Relaxed crystal structures

VH (Cccm), relaxed in r2SCAN:
{"group": "Cccm", "cell": {"a": 3.232, "b": 4.524, "c": 4.553}, "sites": [["V", "4e", 0.25, 0.25, 0], ["H", "4a", 0, 0, 0.25]]}

TaH (P6222), relaxed in r2SCAN:
{"group": "P6_222", "cell": {"a": 3.156, "c": 7.182}, "sites": [["Ta", "3c", 0.5, 0, 0], ["H", "3b", 0, 0, 0.5]]}

TaH (P4/nmm), relaxed in r2SCAN:
{"group": "P4/nmm", "origin": 2, "cell": {"a": 3.369, "c": 3.608}, "sites": [["Ta", "2c", 0.25, 0.25, 0.2633], ["H", "2a", 0.75, 0.25, 0]]}

HfH (P42/mmc), relaxed in PBEsol:
{"group": "P4_2/mmc", "cell": {"a": 3.166, "c": 4.839}, "sites": [["Hf", "2c", 0, 0.5, 0], ["H", "2e", 0, 0, 0.25]]}
